Relaxed structures from a DFT study of an O vacancy holding one H in amorphous Ga-Zn oxide (Ga:Zn = 2:1)

They can include metastable forms and reference structures, such as a clean host or a free molecule. Learned potentials proposed many of the starting structures, and made any amorphous part.

A periodic cell (Ga48HO95Zn24, charge +1), relaxed in r2SCAN:
168
Lattice="12.6909 0 0 0 12.6909 0 0 0 12.6909" pbc="T T T"
Ga 10.467 1.934 0.108
O 3.803 2.385 0.099
Ga 10.406 11.527 0.178
O 3.411 6.182 0.336
O 5.379 9.255 0.324
O 8.203 9.867 0.329
O 11.464 0.373 0.449
Ga 7.673 0.675 0.514
Ga 5.51 2.999 0.458
Ga 7.464 5.499 0.609
O 7.291 7.312 0.585
Ga 8.927 8.202 0.661
Zn 1.02 10.307 0.783
Ga 2.197 2.89 0.889
O 3.451 11.933 0.87
O 1.202 4.489 1.041
O 2.625 9.083 1.046
O 8.852 1.953 1.051
Ga 4.111 10.248 1.168
O 12.328 8.893 1.355
O 11.521 5.847 1.518
O 11.344 2.71 1.602
O 1.476 1.384 1.698
Ga 0.214 7.169 1.85
Ga 12.286 4.21 1.936
Zn 5.917 8.09 1.91
O 10.068 10.756 1.852
O 7.133 12.235 1.889
Ga 3.201 5.702 2.08
Ga 8.145 10.644 2.134
Ga 12.422 0.59 2.221
O 0.667 11.569 2.215
O 6.037 3.044 2.271
O 8 5.349 2.349
O 9.636 8.064 2.343
Ga 2.683 0.124 2.389
O 3.297 3.877 2.438
O 1.814 6.772 2.689
Ga 11.075 9.184 2.716
O 4.253 1.047 2.846
Zn 9.673 2.001 2.809
O 4.579 6.885 2.814
O 7.081 9.285 2.901
Zn 3.02 8.4 3.027
O 4.337 9.908 2.969
O 10.73 0.467 3.127
Zn 5.863 0.022 3.232
Ga 7.274 3.979 3.28
Ga 4.483 2.804 3.356
Zn 8.994 6.634 3.543
O 12.657 4.2 3.693
O 11.997 7.571 3.656
O 8.472 2.8 4.038
Ga 0.905 10.871 4.036
O 8.606 10.99 4.045
O 2.509 11.947 4.018
O 0.408 1.016 4.13
O 11.61 10.364 4.114
Ga 10.283 11.734 4.149
O 1.627 9.149 4.195
O 9.98 5.277 4.485
Zn 5.215 6.188 4.468
Zn 11.761 5.739 4.642
Ga 7.736 9.433 4.613
Zn 4.027 10.884 4.642
Ga 12.632 2.669 4.657
O 6.61 4.878 4.737
O 8.459 7.82 5.045
Ga 0.574 7.9 5.006
O 5.061 2.8 5.059
O 5.489 12.287 5.077
Ga 9.447 3.769 5.305
O 10.924 2.627 5.484
O 3.54 5.393 5.489
Zn 1.612 0.376 5.66
O 0.675 6.171 5.653
O 0.834 11.214 5.941
O 1.13 3.146 5.967
Ga 1.891 4.834 5.983
O 10.5 12.233 5.96
Zn 4.754 1.25 6.14
O 5.41 7.21 6.122
O 6.665 9.86 6.076
Ga 6.447 3.679 6.208
O 3.695 9.768 6.18
Zn 11.744 10.362 6.348
Ga 10.941 1.201 6.633
Ga 6.378 11.636 6.585
Ga 9.176 7.971 6.732
O 0.045 8.657 6.653
Ga 5.192 8.906 6.7
O 9.771 9.704 6.673
O 3.042 0.877 6.797
O 8.381 4.021 6.761
Ga 4.386 5.965 7.035
Zn 1.926 9.922 6.98
O 7.995 12.35 7.003
O 6.463 2.012 7.089
O 10.526 6.737 7.068
O 0.009 1.088 7.285
Ga 9.491 11.342 7.486
O 5.596 4.683 7.564
O 2.076 4.44 7.835
Ga 0.933 2.845 7.876
Zn 9.071 5.434 7.851
Ga 7.903 1.314 7.956
O 9.768 1.453 8.04
Ga 11.902 7.636 7.988
O 5.224 11.726 7.976
O 8.124 7.246 8.132
O 11.455 11.212 8.217
O 3.367 6.818 8.292
Zn 3.155 0.511 8.641
O 12.035 3.42 8.634
O 5.381 8.709 8.567
Ga 0.002 12.477 8.624
O 2 9.107 8.743
O 0.211 6.437 8.932
Ga 1.932 5.887 8.963
O 1.658 11.862 9.062
O 1.924 2.014 9.298
Ga 6.703 7.599 9.253
Ga 3.666 8.464 9.342
O 9.056 11.01 9.277
Ga 6 4.415 9.353
Zn 10.928 2.091 9.512
Zn 11.691 5.043 9.543
O 11.036 8.393 9.458
O 7.394 0.766 9.64
O 7.56 3.546 9.723
O 9.734 5.453 9.707
Ga 5.088 11.395 9.745
Zn 10.784 10.281 9.826
O 5.909 6.122 10.033
Zn 9.444 7.517 10.142
Ga 1.93 10.381 10.113
O 12.158 0.707 10.159
O 4.81 3.302 10.175
O 4.358 0.372 10.273
O 3.787 10.244 10.306
Zn 5.914 1.724 10.381
Zn 2.937 3.333 10.441
Ga 8.085 11.974 10.436
O 2.205 5.148 10.626
O 7.641 8.364 10.634
Ga 8.944 4.07 10.737
Ga 1.034 1.333 10.881
O 3.591 7.618 10.949
O 6.52 11.048 10.888
O 10.067 2.638 11.15
O 11.883 4.959 11.508
H 1.909 0.222 11.63
Zn 4.709 6.043 11.595
O 1.121 9.706 11.596
O 11.059 10.346 11.693
O 1.361 2.882 11.808
Zn 12.057 8.662 11.91
Ga 6.793 9.474 11.869
Ga 0.963 5.157 11.983
Zn 3.736 0.504 12.109
O 10.207 7.551 12.126
O 8.862 12.41 12.085
O 6.29 1.508 12.361
O 9.002 4.958 12.384
Ga 2.516 7.783 12.403
O 0.777 7.038 12.532
O 5.983 4.69 12.605
Ga 10.665 5.807 12.556

A periodic cell (Ga48HO95Zn24, charge +1), relaxed in HSE06:
168
Lattice="12.6909 0 0 0 12.6909 0 0 0 12.6909" pbc="T T T"
Ga 10.47 1.934 0.108
O 3.823 2.365 0.134
Ga 10.396 11.533 0.176
O 3.427 6.177 0.339
O 5.384 9.264 0.326
O 8.197 9.862 0.338
O 11.454 0.371 0.455
Ga 7.678 0.675 0.515
Ga 5.52 3 0.469
Ga 7.475 5.497 0.624
O 7.297 7.305 0.602
Ga 8.924 8.202 0.669
Zn 1.023 10.31 0.774
Ga 2.202 2.872 0.87
O 3.461 11.931 0.88
O 1.207 4.465 1.017
O 2.627 9.087 1.031
O 8.863 1.939 1.052
Ga 4.11 10.245 1.169
O 12.326 8.894 1.349
O 11.546 5.841 1.509
O 11.344 2.717 1.587
O 1.481 1.372 1.692
Ga 0.218 7.177 1.844
O 10.061 10.757 1.846
Ga 12.301 4.201 1.92
Zn 5.918 8.101 1.917
O 7.144 12.242 1.894
Ga 3.215 5.701 2.081
Ga 8.145 10.648 2.137
Ga 12.43 0.575 2.223
O 0.657 11.559 2.22
O 6.039 3.049 2.28
O 9.641 8.066 2.345
Ga 2.696 0.13 2.39
O 3.301 3.885 2.441
O 8.002 5.344 2.36
O 1.82 6.77 2.662
Ga 11.074 9.189 2.706
Zn 9.686 1.997 2.805
O 4.582 6.878 2.824
O 4.255 1.051 2.866
O 7.087 9.294 2.906
Zn 3.014 8.396 3.025
O 4.336 9.893 2.961
O 10.746 0.464 3.135
Zn 5.878 0.044 3.239
Ga 7.276 3.978 3.29
Ga 4.481 2.811 3.355
Zn 8.996 6.636 3.557
O 12.008 7.573 3.644
O 12.655 4.18 3.677
O 8.488 2.811 4.032
Ga 0.907 10.862 4.03
O 8.615 10.988 4.043
O 2.51 11.934 4.002
O 0.425 1.027 4.122
O 11.606 10.359 4.107
Ga 10.288 11.731 4.149
O 1.622 9.141 4.199
O 9.988 5.286 4.505
Zn 5.199 6.178 4.488
Zn 11.779 5.731 4.592
Ga 7.74 9.44 4.613
Zn 4.033 10.877 4.635
Ga 12.633 2.666 4.662
O 6.606 4.872 4.741
Ga 0.558 7.904 5.011
O 5.066 2.807 5.053
O 8.456 7.831 5.052
O 5.498 12.279 5.076
Ga 9.452 3.774 5.307
O 10.923 2.623 5.481
O 3.535 5.382 5.518
Zn 1.623 0.366 5.645
O 0.679 6.173 5.632
O 0.836 11.208 5.928
O 1.116 3.158 5.974
Ga 1.881 4.84 5.996
O 10.494 12.234 5.957
Zn 4.762 1.254 6.125
O 5.39 7.206 6.136
O 6.658 9.855 6.07
Ga 6.45 3.684 6.215
O 3.704 9.765 6.176
Zn 11.744 10.366 6.35
Ga 10.932 1.199 6.63
Ga 6.375 11.626 6.584
Ga 9.164 7.98 6.739
O 0.032 8.653 6.655
Ga 5.193 8.902 6.705
O 9.764 9.707 6.681
O 3.053 0.864 6.782
O 8.384 4.031 6.755
Zn 1.937 9.922 6.974
O 7.99 12.341 6.999
O 6.474 2.014 7.077
Ga 4.381 5.959 7.055
O 10.508 6.753 7.086
O 12.685 1.091 7.284
Ga 9.49 11.344 7.482
O 5.595 4.679 7.573
O 2.048 4.446 7.844
Ga 7.897 1.298 7.948
Ga 0.909 2.848 7.876
Zn 9.066 5.447 7.855
O 9.759 1.449 8.031
Ga 11.885 7.643 7.993
O 5.235 11.711 7.98
O 8.109 7.254 8.131
O 11.451 11.22 8.211
O 3.36 6.809 8.307
Zn 3.145 0.507 8.629
O 12.022 3.417 8.642
O 5.373 8.697 8.568
Ga 12.689 12.48 8.617
O 2.01 9.111 8.742
O 0.197 6.442 8.922
Ga 1.913 5.894 8.963
O 1.65 11.859 9.051
O 1.916 2.01 9.277
Ga 6.7 7.602 9.259
O 9.054 11.034 9.271
Ga 5.997 4.415 9.361
Ga 3.664 8.461 9.35
Zn 10.919 2.079 9.513
Zn 11.687 5.043 9.549
O 11.026 8.399 9.463
O 7.388 0.77 9.633
O 9.727 5.452 9.716
Ga 5.086 11.395 9.746
O 7.55 3.557 9.753
Zn 10.768 10.286 9.819
O 5.909 6.124 10.028
Ga 1.932 10.384 10.107
O 12.166 0.705 10.152
O 4.801 3.31 10.176
Zn 9.443 7.513 10.155
O 4.359 0.368 10.271
O 3.785 10.247 10.299
Zn 5.91 1.73 10.391
Zn 2.921 3.343 10.409
Ga 8.077 11.982 10.431
O 2.182 5.153 10.622
O 7.631 8.36 10.643
Ga 8.945 4.073 10.749
Ga 1.047 1.316 10.863
O 6.523 11.043 10.878
O 3.597 7.624 10.959
O 10.072 2.645 11.156
O 11.891 4.973 11.513
H 1.905 0.183 11.612
Zn 4.73 6.049 11.602
O 1.094 9.746 11.581
O 11.034 10.354 11.689
O 1.398 2.849 11.792
Zn 12.051 8.687 11.908
Ga 6.796 9.483 11.871
Ga 0.963 5.185 11.988
Zn 3.736 0.504 12.109
O 10.204 7.548 12.14
O 8.85 12.405 12.082
O 6.308 1.522 12.366
O 9.009 4.961 12.394
Ga 2.536 7.765 12.419
O 0.794 7.048 12.534
O 5.996 4.689 12.621
Ga 10.669 5.809 12.562

A periodic cell (Ga48HO95Zn24, net moment 1 μB), relaxed in r2SCAN:
168
Lattice="12.6909 0 0 0 12.6909 0 0 0 12.6909" pbc="T T T"
Ga 10.49 2.102 0.057
Ga 10.408 11.514 0.145
O 3.269 6.152 0.26
O 5.369 9.281 0.295
O 8.221 9.894 0.293
O 11.614 0.349 0.384
Ga 5.543 3.103 0.381
Ga 7.703 0.723 0.476
Ga 7.498 5.569 0.584
O 7.309 7.375 0.583
Ga 8.953 8.236 0.662
O 1.12 4.151 0.761
Zn 0.952 10.222 0.76
O 3.372 11.915 0.819
Ga 2.319 2.743 0.902
O 8.912 1.964 1.023
O 2.618 9.059 1.055
Ga 4.079 10.251 1.145
O 12.297 8.868 1.351
O 11.557 5.795 1.504
O 11.322 2.686 1.67
O 10.075 10.751 1.808
O 1.526 1.394 1.906
Ga 12.342 4.156 1.881
Ga 0.189 7.168 1.863
Zn 5.91 8.138 1.893
O 7.181 12.275 1.86
Ga 3.214 5.689 2.014
Ga 8.159 10.669 2.114
O 6.022 3.156 2.211
O 0.627 11.508 2.215
Ga 12.47 0.542 2.335
O 8.034 5.392 2.322
O 9.64 8.08 2.348
Ga 2.773 0.098 2.381
O 3.233 3.876 2.465
O 1.787 6.689 2.648
O 4.569 6.886 2.744
Ga 11.084 9.187 2.724
O 4.328 1.068 2.763
Zn 9.696 2.009 2.806
O 7.092 9.309 2.887
O 4.335 9.901 2.944
O 10.7 0.414 3.04
Zn 3 8.364 2.988
Zn 5.924 0.041 3.22
Ga 7.28 4.028 3.241
Ga 4.499 2.834 3.305
O 0.049 4.189 3.635
Zn 9.002 6.657 3.55
O 12.004 7.58 3.665
O 8.47 2.837 3.995
Ga 0.931 10.834 4.021
O 8.611 10.996 4.026
O 2.527 11.934 3.985
O 11.591 10.352 4.124
O 0.305 0.974 4.196
O 1.627 9.107 4.164
Ga 10.288 11.734 4.154
Zn 5.177 6.207 4.428
O 10.016 5.303 4.461
Zn 11.809 5.729 4.545
Ga 12.636 2.683 4.642
Ga 7.743 9.441 4.608
Zn 4.042 10.882 4.633
O 6.602 4.929 4.688
O 5.105 2.808 4.994
O 5.53 12.282 5.043
O 8.483 7.837 5.056
Ga 0.559 7.925 5.061
Ga 9.451 3.803 5.268
O 10.912 2.647 5.431
O 3.529 5.399 5.428
Zn 1.591 0.382 5.637
O 0.66 6.174 5.633
O 1.15 3.138 5.929
Ga 1.881 4.842 5.932
O 0.825 11.215 5.888
O 10.465 12.268 5.937
Zn 4.793 1.271 6.092
O 5.341 7.252 6.071
O 6.657 9.861 6.062
Ga 6.452 3.72 6.161
O 3.682 9.843 6.21
Zn 11.759 10.362 6.364
Ga 10.924 1.23 6.605
Ga 6.383 11.636 6.58
O 3.107 0.765 6.677
O 8.366 4.077 6.693
O 0.002 8.654 6.685
Ga 5.164 8.936 6.7
O 9.753 9.727 6.692
Ga 9.192 7.981 6.754
O 6.465 2.043 7.038
Ga 4.343 5.984 6.991
O 7.98 12.367 7.034
Zn 1.986 10.192 7.15
O 12.674 1.116 7.24
O 10.528 6.773 7.177
O 5.567 4.712 7.491
Ga 9.503 11.38 7.484
O 2.049 4.476 7.766
Ga 0.944 2.87 7.872
Zn 9 5.419 7.904
Ga 7.867 1.355 7.964
O 9.73 1.499 7.991
O 5.251 11.705 7.986
O 8.093 7.258 8.133
Ga 11.947 7.645 8.064
O 11.47 11.27 8.169
O 3.324 6.797 8.267
Zn 3.089 0.556 8.56
O 12 3.431 8.583
O 5.334 8.686 8.557
Ga 0.077 12.533 8.588
O 1.696 11.717 8.729
O 1.95 9.133 8.798
Ga 1.964 5.798 9.015
O 0.258 6.452 9.03
O 1.917 1.993 9.153
Ga 6.65 7.567 9.246
Ga 5.949 4.38 9.283
Ga 3.596 8.441 9.316
O 9.084 11.056 9.288
Zn 10.89 2.112 9.464
O 7.645 3.745 9.475
Zn 11.704 5.034 9.534
O 11.116 8.442 9.576
O 7.348 0.826 9.658
O 9.773 5.544 9.723
Ga 5.051 11.361 9.74
Zn 10.845 10.392 9.805
O 4.808 3.206 10.039
O 5.822 6.095 9.984
O 11.983 0.559 10.101
Zn 9.432 7.563 10.111
Ga 1.932 10.464 10.185
O 4.207 0.288 10.268
O 3.798 10.174 10.331
Zn 5.745 1.588 10.444
Ga 8.072 12.021 10.411
Zn 2.917 2.978 10.517
O 2.112 4.835 10.601
O 7.607 8.355 10.612
Ga 8.904 4.156 10.681
O 3.448 7.49 10.864
O 6.522 11.069 10.865
O 9.919 2.656 11.055
H 1.644 11.806 11.285
O 11.91 4.928 11.501
Ga 0.033 1.187 11.64
Zn 4.626 5.99 11.57
O 1.183 9.416 11.587
Zn 12.024 8.595 11.684
O 11.209 10.42 11.668
Zn 2.957 0.098 11.771
Ga 6.796 9.492 11.847
O 1.744 1.689 11.935
Ga 1.002 5.267 11.971
O 10.214 7.56 12.124
O 8.89 12.422 12.063
O 6.358 1.615 12.343
Ga 2.399 7.885 12.3
O 9.022 4.977 12.368
O 6.044 4.789 12.525
Ga 10.697 5.81 12.531
O 3.821 2.859 12.596
O 0.72 7.01 12.554

A periodic cell (Ga48HO95Zn24, net moment 1 μB), relaxed in HSE06:
168
Lattice="12.6909 0 0 0 12.6909 0 0 0 12.6909" pbc="T T T"
Ga 10.497 2.104 0.051
Ga 10.409 11.521 0.142
O 3.27 6.159 0.26
O 5.376 9.292 0.294
O 8.217 9.89 0.299
O 11.618 0.346 0.387
Ga 5.546 3.104 0.389
Ga 7.708 0.719 0.472
Ga 7.5 5.569 0.598
O 7.313 7.371 0.598
Ga 8.948 8.238 0.671
O 1.123 4.142 0.754
Zn 0.954 10.216 0.755
O 3.385 11.913 0.827
Ga 2.318 2.736 0.893
O 8.924 1.944 1.015
O 2.618 9.062 1.044
Ga 4.078 10.247 1.142
O 12.298 8.87 1.349
O 11.573 5.793 1.5
O 11.31 2.705 1.652
O 10.073 10.755 1.799
O 1.532 1.382 1.893
Ga 12.349 4.151 1.872
Ga 0.192 7.173 1.856
Zn 5.908 8.152 1.898
O 7.193 12.281 1.863
Ga 3.217 5.693 2.008
Ga 8.164 10.674 2.114
O 6.023 3.157 2.217
O 0.63 11.499 2.221
Ga 12.483 0.525 2.341
O 8.029 5.388 2.332
Ga 2.783 0.099 2.381
O 9.644 8.087 2.351
O 3.24 3.884 2.459
O 1.787 6.69 2.632
O 4.567 6.879 2.749
Ga 11.087 9.191 2.717
O 4.328 1.073 2.772
Zn 9.706 2.006 2.793
O 7.1 9.32 2.887
O 4.337 9.886 2.934
Zn 2.993 8.36 2.982
O 10.722 0.416 3.053
Zn 5.935 0.064 3.219
Ga 7.279 4.025 3.249
Ga 4.496 2.84 3.303
O 0.04 4.171 3.626
Zn 9.008 6.656 3.558
O 12.01 7.583 3.654
O 8.484 2.844 3.985
Ga 0.939 10.824 4.021
O 8.626 10.992 4.022
O 2.533 11.923 3.974
O 11.594 10.351 4.116
O 0.328 0.985 4.188
O 1.624 9.1 4.171
Ga 10.297 11.731 4.154
Zn 5.156 6.191 4.44
O 10.02 5.306 4.478
Zn 11.819 5.724 4.507
Ga 7.753 9.444 4.602
Zn 4.054 10.875 4.62
Ga 12.633 2.68 4.651
O 6.589 4.917 4.689
O 5.102 2.806 4.989
O 5.542 12.275 5.037
O 8.482 7.844 5.059
Ga 0.546 7.925 5.061
Ga 9.453 3.803 5.269
O 10.909 2.638 5.433
O 3.52 5.385 5.453
Zn 1.601 0.374 5.629
O 0.66 6.175 5.614
O 1.133 3.146 5.939
Ga 1.867 4.846 5.943
O 0.831 11.208 5.882
O 10.466 12.265 5.935
O 6.654 9.853 6.047
Zn 4.795 1.267 6.08
O 5.318 7.244 6.076
Ga 6.451 3.718 6.166
O 3.701 9.845 6.204
Zn 11.763 10.363 6.369
Ga 10.919 1.225 6.607
Ga 6.386 11.623 6.57
O 3.113 0.756 6.675
O 8.364 4.081 6.684
O 12.67 8.643 6.681
Ga 5.17 8.928 6.699
O 9.747 9.723 6.701
Ga 9.179 7.982 6.759
O 6.474 2.038 7.026
Ga 4.337 5.977 7.005
O 7.981 12.355 7.023
Zn 2.014 10.208 7.146
O 12.662 1.116 7.248
O 10.506 6.779 7.195
O 5.562 4.704 7.498
Ga 9.503 11.377 7.478
O 2.017 4.486 7.771
Ga 0.923 2.877 7.877
Zn 8.979 5.422 7.915
Ga 7.862 1.333 7.95
O 9.722 1.491 7.984
O 5.275 11.686 7.983
O 8.075 7.26 8.128
Ga 11.926 7.645 8.065
O 11.466 11.274 8.168
O 3.322 6.783 8.284
Zn 3.069 0.564 8.56
O 11.987 3.429 8.594
O 5.331 8.672 8.552
Ga 0.069 12.533 8.59
O 1.685 11.719 8.742
O 1.971 9.141 8.786
Ga 1.947 5.803 9.016
O 0.246 6.458 9.024
O 1.917 2.01 9.143
Ga 5.947 4.387 9.29
Ga 6.648 7.569 9.252
Ga 3.6 8.435 9.318
O 9.081 11.074 9.281
Zn 10.878 2.101 9.466
O 7.645 3.782 9.49
Zn 11.699 5.036 9.541
O 7.348 0.83 9.649
O 11.108 8.445 9.581
O 9.769 5.55 9.733
Ga 5.054 11.362 9.733
Zn 10.829 10.391 9.8
O 4.812 3.211 10.045
O 5.818 6.1 9.985
O 11.994 0.566 10.102
Zn 9.43 7.556 10.127
Ga 1.943 10.457 10.18
O 4.214 0.285 10.259
O 3.804 10.178 10.321
Ga 8.068 12.027 10.405
Zn 5.745 1.589 10.453
Zn 2.914 2.994 10.505
O 2.097 4.846 10.602
O 7.599 8.354 10.619
Ga 8.907 4.167 10.693
O 3.456 7.505 10.873
O 6.526 11.068 10.854
O 9.921 2.672 11.058
H 1.643 11.797 11.298
O 11.906 4.94 11.509
Ga 0.038 1.183 11.645
Zn 4.634 6.004 11.578
O 1.183 9.412 11.574
Zn 12.019 8.606 11.672
O 11.205 10.43 11.663
Zn 2.972 0.099 11.774
Ga 6.8 9.502 11.848
O 1.749 1.684 11.931
Ga 0.994 5.268 11.976
O 10.21 7.56 12.139
O 8.882 12.414 12.057
O 6.37 1.623 12.349
Ga 2.396 7.883 12.298
O 9.021 4.987 12.376
O 6.048 4.79 12.544
Ga 10.695 5.815 12.541
O 3.829 2.839 12.61
O 0.723 7.01 12.553

A periodic cell (Ga48HO95Zn24, charge -1), relaxed in r2SCAN:
168
Lattice="12.6909 0 0 0 12.6909 0 0 0 12.6909" pbc="T T T"
Ga 10.507 1.937 0.1
Ga 10.368 11.517 0.198
O 5.395 9.253 0.347
O 8.196 9.88 0.328
O 11.449 0.352 0.438
Ga 5.451 3.089 0.42
O 3.38 6.245 0.358
Ga 7.661 0.733 0.501
Ga 7.494 5.52 0.595
O 7.317 7.332 0.588
Ga 2.076 2.763 0.706
Ga 8.944 8.229 0.681
Zn 1.052 10.243 0.849
O 3.404 11.868 0.818
O 8.886 1.973 1.032
O 1.215 4.404 1.027
O 2.659 9.05 1.172
Ga 4.126 10.234 1.205
O 12.324 8.862 1.418
O 11.378 2.686 1.612
O 11.518 5.821 1.554
O 1.49 1.325 1.682
Ga 12.312 4.193 1.949
Ga 0.223 7.143 1.915
Zn 5.927 8.089 1.925
O 10.039 10.75 1.883
O 7.145 12.275 1.885
Ga 3.195 5.699 2.086
Ga 8.123 10.666 2.14
Ga 12.416 0.563 2.218
O 6.025 3.142 2.226
O 0.555 11.51 2.221
Ga 2.785 0.149 2.31
O 8.021 5.366 2.339
O 9.654 8.049 2.354
O 3.275 3.963 2.642
O 4.316 1.092 2.798
Zn 9.673 2.015 2.8
O 1.807 6.732 2.758
O 4.586 6.919 2.842
Ga 11.072 9.172 2.767
O 7.12 9.265 2.903
O 4.414 9.922 2.999
O 10.705 0.466 3.106
Zn 3.059 8.385 3.077
Zn 5.907 0.064 3.25
Ga 4.506 2.859 3.345
Ga 7.253 4.024 3.281
Zn 8.986 6.637 3.555
O 12.641 4.214 3.712
O 12.003 7.574 3.713
O 2.536 11.96 3.921
O 8.466 2.836 4.014
Ga 0.923 10.878 4
O 0.392 1.035 4.081
O 8.549 11.029 4.057
Ga 10.244 11.748 4.144
O 1.618 9.15 4.164
O 11.55 10.357 4.154
O 9.998 5.293 4.48
Zn 5.2 6.227 4.508
Ga 7.745 9.439 4.63
Zn 4.049 10.927 4.625
Ga 12.616 2.67 4.656
O 6.633 4.949 4.745
Zn 11.776 5.763 4.668
O 5.242 2.773 4.992
O 8.446 7.81 5.05
Ga 0.601 7.928 5.059
O 5.542 12.294 5.085
Ga 9.46 3.785 5.285
O 10.912 2.63 5.477
O 3.57 5.351 5.519
Zn 1.626 0.422 5.58
O 0.702 6.18 5.682
O 1.141 3.125 5.939
O 0.821 11.265 5.85
O 10.405 12.29 5.926
Ga 1.898 4.811 5.958
Zn 4.843 1.281 6.11
O 3.669 9.797 6.136
O 6.655 9.845 6.083
Ga 6.505 3.699 6.206
O 5.334 7.262 6.182
Zn 11.739 10.35 6.292
Ga 10.914 1.207 6.646
O 9.684 9.715 6.643
Ga 6.4 11.621 6.61
O 3.108 0.909 6.657
O 8.398 4.038 6.738
Ga 9.153 7.968 6.748
O 12.674 8.656 6.664
Ga 5.15 8.977 6.762
O 6.497 2.025 7.113
Ga 4.394 5.934 7.062
O 10.493 6.721 7.083
Zn 2.066 10.29 7.105
O 7.974 12.339 7.133
O 0.005 1.101 7.221
Ga 9.508 11.336 7.526
O 5.644 4.69 7.557
O 2.063 4.392 7.804
Ga 0.939 2.803 7.882
Zn 9.041 5.426 7.895
O 5.186 11.474 7.948
Ga 7.91 1.346 8.044
Ga 11.882 7.623 7.992
O 9.771 1.492 8.07
O 8.064 7.234 8.115
O 11.421 11.257 8.072
O 3.344 6.685 8.355
Zn 3.167 0.56 8.525
O 1.804 11.743 8.543
Ga 0.093 12.41 8.507
O 12.036 3.425 8.608
O 5.3 8.711 8.646
O 2.087 9.097 8.736
Ga 1.886 5.752 8.99
O 0.209 6.437 8.958
O 1.953 1.984 9.26
Ga 6.671 7.581 9.267
Ga 3.594 8.287 9.33
Ga 6.025 4.386 9.358
O 10.997 8.433 9.408
O 9.163 11.033 9.354
Zn 11.035 2.036 9.531
O 7.66 3.617 9.616
Zn 11.693 5.02 9.558
O 7.377 0.782 9.713
O 9.761 5.493 9.728
Ga 4.983 11.34 9.743
Zn 10.99 10.354 9.837
O 12.241 0.613 10.042
O 5.864 6.107 10.018
H 0.123 10.735 10.038
O 4.333 0.364 10.134
O 4.832 3.267 10.11
Ga 1.683 10.343 10.076
Zn 9.457 7.569 10.162
Ga 8.062 11.944 10.435
Zn 5.789 1.625 10.461
Zn 2.965 3.191 10.596
O 7.632 8.342 10.635
O 3.515 10.582 10.613
Ga 8.993 4.069 10.728
O 2.202 5.069 10.666
O 6.48 10.988 10.829
Ga 1.155 1.052 10.906
O 3.661 7.7 11.019
O 10.114 2.631 11.136
O 11.893 4.967 11.521
Zn 4.685 6.055 11.635
Zn 3 12.372 11.602
O 1.242 9.388 11.728
O 1.165 2.706 11.756
O 11.024 10.294 11.764
Ga 6.789 9.46 11.871
Ga 0.969 5.177 12.02
Zn 12.056 8.652 12.012
O 10.217 7.55 12.15
O 8.817 12.397 12.101
O 6.305 1.622 12.385
O 9.03 4.944 12.387
Ga 2.445 7.883 12.395
O 3.72 2.825 12.639
O 6.016 4.762 12.559
Ga 10.684 5.807 12.581
O 0.763 6.973 12.634
